Relaxed surfaces of Sc3P (Pnma)

Miller indices refer to the conventional cell with roughly a = 6.8 Å, b = 8.4 Å, c = 5.8 Å. A slab's termination, or an adsorbate's site, needn't be the most stable one. Unless it was free, the lattice is the bulk crystal's, which may come from another functional.

A (010) slab (8 P and 24 Sc atoms), relaxed in r2SCAN:
32
Lattice="5.7652 0 0 0 6.7873 0 0 0 30.9254" pbc="T T F"
Sc 1.939 1.203 7.619
Sc 0.943 4.597 7.619
Sc 4.912 0.2 9.086
Sc 3.735 3.593 9.086
P 0.411 2.551 9.236
P 2.472 5.945 9.236
Sc 2.058 1.232 10.84
Sc 0.824 4.626 10.84
Sc 4.912 2.175 11.668
Sc 3.736 5.569 11.668
P 3.301 0.852 13.348
P 5.346 4.246 13.348
Sc 2.062 3.21 13.369
Sc 0.821 6.603 13.369
Sc 4.914 2.192 15.025
Sc 3.734 5.586 15.025
Sc 2.031 1.201 15.901
Sc 0.852 4.595 15.901
Sc 4.944 0.184 17.556
P 0.419 2.541 17.578
Sc 3.703 3.578 17.556
P 2.464 5.935 17.578
Sc 2.03 1.219 19.257
Sc 0.853 4.612 19.257
Sc 4.941 2.161 20.085
Sc 3.707 5.555 20.085
P 3.293 0.842 21.69
P 5.354 4.236 21.69
Sc 2.03 3.194 21.84
Sc 0.853 6.588 21.84
Sc 4.822 2.191 23.306
Sc 3.826 5.584 23.306

A (111) slab (12 P and 36 Sc atoms), relaxed in r2SCAN:
48
Lattice="8.9053 0 0 3.7323 9.5137 0 0 0 26.3909" pbc="T T F"
Sc 1.983 0.921 7.74
Sc 7.434 4.602 7.929
Sc 5.418 7.282 8.015
P 8.723 2.321 8.444
Sc 11.902 9.16 8.464
Sc 1.778 4.106 8.991
P 3.7 2.277 9.078
Sc 9.282 6.899 9.112
P 3.026 6.647 9.385
Sc 4.898 4.652 9.722
Sc 6.298 1.833 9.754
P 6.854 6.45 10.014
Sc 7.455 9.202 10.085
Sc 0.731 1.289 10.753
Sc 8.133 4.171 10.76
Sc 4.821 7.728 11.173
Sc 10.778 8.605 11.328
Sc 3.634 2.688 11.732
Sc 11.057 5.522 11.74
Sc 8.13 7.143 12.29
P 4.983 0.441 12.379
Sc 7.028 2.087 12.905
Sc 5.475 4.921 12.945
P 8.874 0.118 13.008
P 8.086 4.704 13.383
Sc 6.312 9.415 13.446
Sc 9.932 2.735 13.486
P 3.072 4.38 14.012
Sc 3.657 7.193 14.101
Sc 4.42 2.134 14.659
Sc 9.635 8.813 14.651
Sc 9.914 5.73 15.063
Sc 6.966 6.608 15.218
Sc 8.827 0.651 15.631
Sc 7.323 3.532 15.638
Sc 4.331 5.134 16.306
P 4.933 7.885 16.377
Sc 1.756 2.988 16.637
Sc 3.156 0.17 16.669
P 8.761 7.688 17.006
P 4.354 2.545 17.313
Sc 11.41 7.436 17.279
Sc 6.276 0.716 17.4
P 8.236 2.501 17.947
Sc 8.79 5.175 17.927
Sc 6.369 7.053 18.376
Sc 0.62 0.22 18.462
Sc 6.072 3.9 18.651

A (001) slab (8 P and 24 Sc atoms), relaxed in r2SCAN:
32
Lattice="6.7873 0 0 0 8.4382 0 0 0 25.596" pbc="T T F"
P 0.697 6.329 7.746
Sc 5.588 4.672 7.979
Sc 5.588 7.985 7.979
Sc 3.791 2.11 8.058
Sc 2.17 4.659 9.008
Sc 2.17 7.998 9.008
Sc 6.714 2.11 9.549
P 4.241 6.329 9.498
P 2.445 2.11 10.259
Sc 6.639 6.329 10.69
Sc 4.479 0.423 10.754
Sc 4.479 3.796 10.754
Sc 3.142 6.329 11.912
Sc 1.26 0.431 11.976
Sc 1.26 3.788 11.976
P 5.948 2.11 12.33
P 0.839 6.329 13.267
Sc 5.527 4.65 13.62
Sc 5.527 8.008 13.62
Sc 3.645 2.11 13.684
Sc 2.308 4.643 14.842
Sc 2.308 8.015 14.842
Sc 0.148 2.11 14.906
P 4.342 6.329 15.337
Sc 0.074 6.329 16.047
P 2.546 2.11 16.098
Sc 4.617 0.44 16.588
Sc 4.617 3.779 16.588
Sc 2.997 6.329 17.538
Sc 1.199 0.453 17.617
Sc 1.199 3.766 17.617
P 6.09 2.11 17.85

A (101) slab (12 P and 36 Sc atoms), relaxed in r2SCAN with the first 20 atoms held:
48
Lattice="8.4382 0 0 0 8.9053 0 0 0 27.8459" pbc="T T F"
Sc 6.329 8.133 11.608
Sc 2.11 3.402 11.844
Sc 4.645 5.222 11.869
Sc 8.013 5.222 11.869
P 2.11 0.81 12.426
P 2.11 5.803 13.062
Sc 4.645 1.893 13.192
Sc 8.013 1.893 13.192
Sc 0.426 7.863 13.408
Sc 3.794 7.863 13.408
P 6.329 3.953 13.538
P 6.329 0.041 14.174
Sc 0.426 4.534 14.731
Sc 3.794 4.534 14.731
Sc 6.329 6.354 14.756
Sc 2.11 1.624 14.992
Sc 6.329 2.96 16.002
Sc 2.11 7.134 16.238
Sc 4.645 0.05 16.263
Sc 8.013 0.05 16.263
Sc 4.624 1.328 7.531
Sc 8.033 1.328 7.531
Sc 2.11 8.424 7.734
P 2.11 5.906 8.139
P 2.11 2.036 8.408
Sc 4.601 7.086 8.913
Sc 8.056 7.086 8.913
P 6.329 0.171 9.146
Sc 0.469 4.024 9.069
Sc 3.751 4.024 9.069
P 6.329 5.187 9.637
Sc 0.451 0.814 10.307
Sc 3.768 0.814 10.307
Sc 6.329 2.587 10.327
Sc 2.11 6.804 10.635
P 2.11 4.551 16.915
P 2.11 0.628 17.443
Sc 4.651 5.7 17.443
Sc 8.006 5.7 17.443
Sc 0.42 2.679 17.833
Sc 3.799 2.679 17.833
P 6.329 7.673 17.963
P 6.329 3.805 18.516
Sc 6.329 1.195 18.967
Sc 0.421 8.224 19.097
Sc 3.798 8.224 19.097
Sc 2.11 5.54 19.366
Sc 6.329 6.045 19.992

A (011) slab (12 P and 36 Sc atoms), relaxed in r2SCAN:
48
Lattice="6.7873 0 0 0 10.2196 0 0 0 28.2283" pbc="T T F"
Sc 4.631 2.712 7.501
Sc 5.55 7.822 7.501
P 5.826 0.387 7.801
P 4.355 5.497 7.801
Sc 1.139 1.867 8.36
Sc 2.255 6.977 8.36
Sc 6.518 4.701 8.984
Sc 3.663 9.811 8.984
Sc 3.244 4.121 9.885
Sc 0.15 9.231 9.885
Sc 5.564 1.793 10.286
Sc 4.617 6.903 10.286
P 0.879 3.34 10.903
P 2.515 8.45 10.903
Sc 2.195 1.074 11.252
Sc 1.199 6.184 11.252
Sc 5.594 4.512 12.202
Sc 4.587 9.622 12.202
P 4.253 2.212 12.59
P 5.928 7.322 12.59
Sc 2.194 3.836 13.167
Sc 1.199 8.946 13.167
Sc 6.612 1.507 13.591
Sc 3.569 6.616 13.591
Sc 3.219 0.814 14.637
Sc 0.175 5.924 14.637
Sc 4.593 3.594 15.061
Sc 5.588 8.704 15.061
P 0.86 0.108 15.638
P 2.534 5.218 15.638
Sc 1.194 2.918 16.027
Sc 2.2 8.028 16.027
Sc 5.589 1.246 16.976
Sc 4.592 6.356 16.976
P 5.908 4.09 17.325
P 4.273 9.2 17.325
Sc 2.17 0.528 17.942
Sc 1.224 5.637 17.942
Sc 3.543 3.309 18.343
Sc 6.637 8.419 18.343
Sc 0.269 2.729 19.244
Sc 3.124 7.839 19.244
Sc 4.532 0.453 19.868
Sc 5.649 5.563 19.868
P 2.432 1.933 20.428
P 0.961 7.043 20.428
Sc 2.157 4.718 20.727
Sc 1.237 9.828 20.727

A (110) slab (8 P and 24 Sc atoms), relaxed in r2SCAN:
32
Lattice="5.7652 0 0 0 10.8292 0 0 0 24.1721" pbc="T T F"
P 2.43 2 7.476
Sc 0.821 0.025 7.572
Sc 1.996 4.573 7.995
Sc 2.133 7.896 8.152
Sc 4.821 2.778 8.283
Sc 4.947 6.02 8.277
P 5.311 8.612 8.668
Sc 3.637 10.757 8.797
Sc 2.013 2.073 10.129
P 0.402 4.2 10.083
Sc 0.84 10.027 10.577
Sc 0.846 6.78 10.667
Sc 3.692 4.879 10.87
Sc 3.751 8.091 10.881
Sc 4.894 2.027 11.406
P 3.299 10.692 11.433
P 2.466 6.324 12.739
Sc 0.871 4.16 12.766
Sc 2.073 1.308 13.303
Sc 2.014 8.925 13.291
Sc 4.919 10.236 13.505
Sc 4.925 6.989 13.595
Sc 3.752 4.113 14.043
P 5.363 1.987 14.089
Sc 2.128 6.259 15.375
P 0.454 8.404 15.504
Sc 0.818 0.167 15.895
Sc 0.944 3.409 15.889
Sc 3.632 9.12 16.02
Sc 3.769 1.614 16.177
Sc 4.944 6.162 16.601
P 3.335 4.186 16.696

A (021) slab (16 P and 48 Sc atoms), relaxed in r2SCAN:
64
Lattice="6.7873 0 0 0 14.2882 0 0 0 29.0118" pbc="T T F"
P 4.26 13.867 7.554
Sc 5.481 1.815 7.948
Sc 6.427 12.673 8.318
Sc 2.199 0.778 8.558
Sc 5.591 9.412 8.639
Sc 3.259 11.818 8.904
P 5.88 4.194 9.194
Sc 2.272 8.563 9.211
Sc 4.673 6.484 9.53
P 0.879 10.776 9.63
Sc 3.663 3.177 10.061
Sc 1.149 5.543 10.108
Sc 4.589 14.27 10.3
Sc 0.105 2.246 10.721
P 4.278 9.06 10.848
Sc 1.207 13.251 10.926
Sc 5.57 11.402 11.222
P 2.493 1.242 11.367
Sc 6.64 8.046 11.529
Sc 2.207 10.403 11.935
Sc 5.581 4.763 11.979
Sc 3.164 7.065 12.224
P 5.935 13.898 12.564
Sc 2.166 3.799 12.658
Sc 4.566 1.893 13
P 0.853 6.087 13.056
Sc 3.583 12.865 13.271
Sc 4.599 9.511 13.632
Sc 1.209 0.927 13.673
Sc 0.191 11.88 14.004
P 4.241 4.413 14.285
Sc 1.21 8.584 14.317
Sc 5.577 6.697 14.694
P 2.546 10.868 14.727
Sc 6.597 3.401 15.008
Sc 5.578 0.066 15.339
Sc 2.188 5.77 15.38
Sc 3.205 2.416 15.741
P 5.934 9.194 15.956
Sc 2.222 13.388 16.012
P 0.852 1.384 16.448
Sc 4.621 11.482 16.353
Sc 3.623 8.216 16.788
Sc 1.207 10.518 17.032
Sc 4.58 4.878 17.077
Sc 0.148 7.236 17.483
P 4.295 14.04 17.645
Sc 1.217 3.879 17.79
Sc 5.58 2.031 18.085
P 2.509 6.221 18.164
Sc 6.682 13.035 18.291
Sc 2.198 1.011 18.712
Sc 5.638 9.739 18.904
Sc 3.124 12.104 18.951
P 5.908 4.505 19.382
Sc 2.114 8.797 19.482
Sc 4.515 6.718 19.801
P 0.907 11.087 19.818
Sc 3.528 3.463 20.107
Sc 1.196 5.869 20.373
Sc 4.588 0.215 20.454
Sc 0.36 2.608 20.694
Sc 1.307 13.466 21.064
P 2.527 1.415 21.458

A (121) slab (16 P and 48 Sc atoms), relaxed in r2SCAN:
64
Lattice="8.9053 0 0 -1.4407 12.1833 0 0 0 27.7726" pbc="T T F"
Sc 4.021 10.69 7.693
Sc 5.673 1.513 8.246
Sc 3.342 7.726 8.426
Sc 2.913 0.082 8.506
Sc -1.017 9.711 8.526
P 1.63 9.674 8.707
Sc 6.719 6.752 9.175
P 5.445 9.126 9.216
P 3.469 2.527 9.44
Sc 2.276 4.89 9.551
P 7.415 2.306 9.959
Sc 6.056 11.711 10.06
Sc 0.776 7.661 10.394
Sc 1.072 1.64 10.515
Sc 5.438 4.069 10.471
Sc 3.424 9.974 10.72
Sc 0.44 10.736 11.064
Sc 4.459 0.812 11.208
Sc -0.394 4.441 11.193
Sc 4.042 6.724 11.353
Sc 6.801 9.015 11.495
P 6.657 6.307 11.737
Sc 2.908 3.52 12.127
P 1.632 5.882 12.171
P 7.277 11.676 12.485
Sc 7.359 1.825 12.588
P 2.279 11.15 12.988
Sc 2.224 8.489 13.203
Sc 4.901 10.782 13.385
Sc 1.858 0.86 13.54
Sc 5.824 4.504 13.557
Sc -0.406 6.776 13.662
Sc 5.579 7.588 14.11
Sc 4.756 1.32 14.233
Sc -0.651 9.86 14.216
Sc 0.272 3.582 14.387
Sc 2.949 5.874 14.569
P 2.894 3.213 14.785
Sc 8.16 0.355 15.185
P 6.801 2.687 15.288
P 3.541 8.482 15.602
Sc 2.265 10.844 15.645
P 7.422 8.056 16.035
Sc 7.277 5.349 16.277
Sc 1.131 7.639 16.419
Sc 2.155 1.368 16.565
Sc 5.567 9.923 16.58
Sc 4.733 3.628 16.709
Sc 1.749 4.39 17.053
Sc 5.541 0.54 17.258
Sc -0.265 10.295 17.301
Sc 4.397 6.703 17.379
Sc 8.023 2.653 17.712
P 6.663 12.058 17.814
Sc 2.897 9.474 18.222
P 1.704 11.837 18.333
P -0.272 5.238 18.556
Sc 7.359 7.612 18.598
P 3.543 4.689 19.066
Sc 6.19 4.652 19.247
Sc 3.7 2.099 19.267
Sc 1.831 6.638 19.346
Sc 0.941 0.668 19.527
Sc 1.152 3.674 20.079

A (301) slab (20 P and 60 Sc atoms), relaxed in r2SCAN:
80
Lattice="8.4382 0 0 0 18.5796 0 0 0 24.2607" pbc="T T F"
Sc 4.676 3.752 7.502
Sc 7.982 3.752 7.502
P 6.329 16.693 7.501
Sc 6.329 0.93 7.731
Sc 0.31 6.9 7.806
Sc 3.909 6.9 7.806
P 2.11 4.832 7.935
P 6.329 8.261 8.015
Sc 2.11 10.262 8.024
P 2.11 13.068 8.025
Sc 4.646 14.553 8.068
Sc 8.012 14.553 8.068
Sc 6.329 11.031 8.158
Sc 0.395 17.658 8.425
Sc 3.824 17.658 8.425
Sc 2.11 2.188 8.499
P 6.329 3.341 9.53
Sc 6.329 6.055 9.563
P 6.329 13.278 9.679
Sc 2.11 15.068 9.744
Sc 4.636 9.097 9.884
Sc 8.021 9.097 9.884
Sc 0.442 12.132 9.904
Sc 3.777 12.132 9.904
P 2.11 0.186 10.132
Sc 6.329 17.168 10.119
Sc 4.617 1.463 10.316
Sc 8.041 1.463 10.316
Sc 0.44 4.51 10.256
Sc 3.78 4.51 10.256
Sc 2.11 7.549 10.563
P 2.11 10.204 10.63
Sc 4.693 14.587 11.514
Sc 7.965 14.587 11.514
Sc 6.329 11.447 11.648
P 6.329 8.814 11.929
Sc 0.448 17.586 11.891
Sc 3.772 17.586 11.891
Sc 2.11 2.143 12.035
P 6.329 0.394 12.106
Sc 6.329 3.632 12.225
P 2.11 5.381 12.154
P 2.11 15.54 12.332
Sc 4.667 6.768 12.37
Sc 7.991 6.768 12.37
Sc 2.11 12.907 12.613
Sc 0.474 9.767 12.747
Sc 3.745 9.767 12.747
P 6.329 14.15 13.631
Sc 6.329 16.806 13.698
Sc 0.398 4.311 13.945
Sc 3.822 4.311 13.945
Sc 4.659 1.264 14.005
Sc 7.999 1.264 14.005
P 6.329 5.589 14.129
Sc 2.11 7.186 14.142
Sc 4.661 12.223 14.356
Sc 7.996 12.223 14.356
Sc 0.417 15.257 14.377
Sc 3.802 15.257 14.377
Sc 6.329 9.287 14.517
P 2.11 11.076 14.582
P 2.11 2.434 14.73
Sc 2.11 18.3 14.697
Sc 6.329 3.586 15.762
Sc 4.614 6.697 15.836
Sc 8.043 6.697 15.836
Sc 2.11 13.323 16.102
Sc 0.426 9.802 16.193
Sc 3.793 9.802 16.193
P 6.329 11.287 16.235
Sc 6.329 14.092 16.237
P 2.11 16.093 16.246
P 6.329 0.942 16.326
Sc 2.11 4.844 16.529
Sc 4.529 17.454 16.455
Sc 8.128 17.454 16.455
Sc 0.457 2.023 16.759
Sc 3.763 2.023 16.759
P 2.11 7.661 16.76

A (201) slab (16 P and 48 Sc atoms), relaxed in r2SCAN:
64
Lattice="8.4382 0 0 0 13.3797 0 0 0 26.6026" pbc="T T F"
Sc 4.621 3.197 7.529
Sc 8.036 3.197 7.529
P 2.11 4.163 8.139
Sc 2.11 1.45 8.232
Sc 0.367 6.26 8.214
Sc 3.852 6.26 8.214
P 6.329 7.527 8.604
Sc 2.11 9.212 8.938
Sc 6.329 10.18 9.15
P 6.329 2.498 9.406
P 2.11 12.444 9.35
Sc 4.629 0.441 9.669
Sc 8.028 0.441 9.669
Sc 6.329 5.141 9.768
Sc 0.445 3.436 10.321
Sc 3.774 3.436 10.321
Sc 4.648 8.022 10.609
Sc 8.01 8.022 10.609
Sc 2.11 6.434 11.019
Sc 0.451 11.041 10.985
Sc 3.768 11.041 10.985
P 6.329 12.196 11.011
Sc 2.11 0.756 11.421
P 2.11 9.056 11.548
Sc 6.329 2.424 12.033
P 2.11 4.096 12.332
P 6.329 7.458 12.583
Sc 4.658 5.362 12.733
Sc 7.999 5.362 12.733
Sc 6.329 10.119 12.736
Sc 4.672 13.101 13.07
Sc 7.986 13.101 13.07
Sc 0.453 8.297 13.532
Sc 3.766 8.297 13.532
Sc 0.439 2.657 13.87
Sc 3.78 2.657 13.87
Sc 2.11 11.279 13.867
P 2.11 0.561 14.019
P 6.329 3.923 14.271
Sc 2.11 5.595 14.569
P 6.329 12.343 15.055
Sc 6.329 7.263 15.181
Sc 6.329 1.585 15.584
P 2.11 9.203 15.592
Sc 4.67 10.357 15.618
Sc 7.988 10.357 15.618
Sc 0.429 13.376 15.994
Sc 3.79 13.376 15.994
Sc 4.664 4.583 16.282
Sc 7.993 4.583 16.282
Sc 2.11 2.878 16.834
Sc 0.41 7.578 16.934
Sc 3.809 7.578 16.934
P 2.11 5.521 17.196
P 6.329 8.954 17.252
Sc 2.11 11.218 17.452
Sc 6.329 12.187 17.665
P 2.11 0.492 17.998
Sc 4.586 1.759 18.388
Sc 8.072 1.759 18.388
Sc 6.329 6.569 18.371
P 6.329 3.856 18.463
Sc 0.402 4.822 19.073
Sc 3.817 4.822 19.073

A (120) slab (12 P and 36 Sc atoms), relaxed in r2SCAN:
48
Lattice="5.7652 0 0 0 15.9835 0 0 0 25.4634" pbc="T T F"
Sc 0.746 3.692 7.721
P 0.444 1.131 7.866
Sc 4.192 12.699 8.14
Sc 2.152 9.707 8.382
Sc 3.762 2.009 8.45
Sc 1.917 15.041 8.545
P 5.317 10.39 8.75
Sc 5.056 7.764 8.899
Sc 2.063 6.524 9.312
P 2.363 3.867 9.721
Sc 4.902 15.411 9.721
Sc 0.927 12.36 9.933
Sc 4.846 4.806 10.119
Sc 0.746 1.925 10.393
P 3.274 13.405 10.478
Sc 3.688 10.778 10.853
Sc 0.817 9.432 11.063
P 0.371 6.803 11.322
Sc 3.681 2.294 11.602
Sc 2.049 15.376 11.747
Sc 3.662 7.702 11.842
Sc 1.967 4.817 12.165
P 5.31 0.262 12.278
Sc 4.931 13.593 12.574
Sc 2.049 12.346 12.889
P 2.428 9.694 13.185
Sc 4.849 5.139 13.298
Sc 0.779 2.254 13.621
Sc 4.932 10.563 13.717
Sc 0.799 7.662 13.862
P 3.253 3.153 14.141
Sc 3.7 0.524 14.4
Sc 0.805 15.161 14.61
P 0.391 12.534 14.985
Sc 3.628 8.031 15.071
Sc 1.963 5.15 15.344
Sc 3.809 13.58 15.53
P 5.246 6.089 15.742
Sc 2.02 10.529 15.742
Sc 4.946 3.432 16.152
Sc 2.173 2.192 16.565
P 2.434 15.549 16.714
Sc 4.799 10.899 16.919
Sc 0.88 7.947 17.013
Sc 5.035 0.249 17.082
Sc 1.31 13.24 17.323
P 3.327 8.825 17.597
Sc 3.629 6.264 17.742
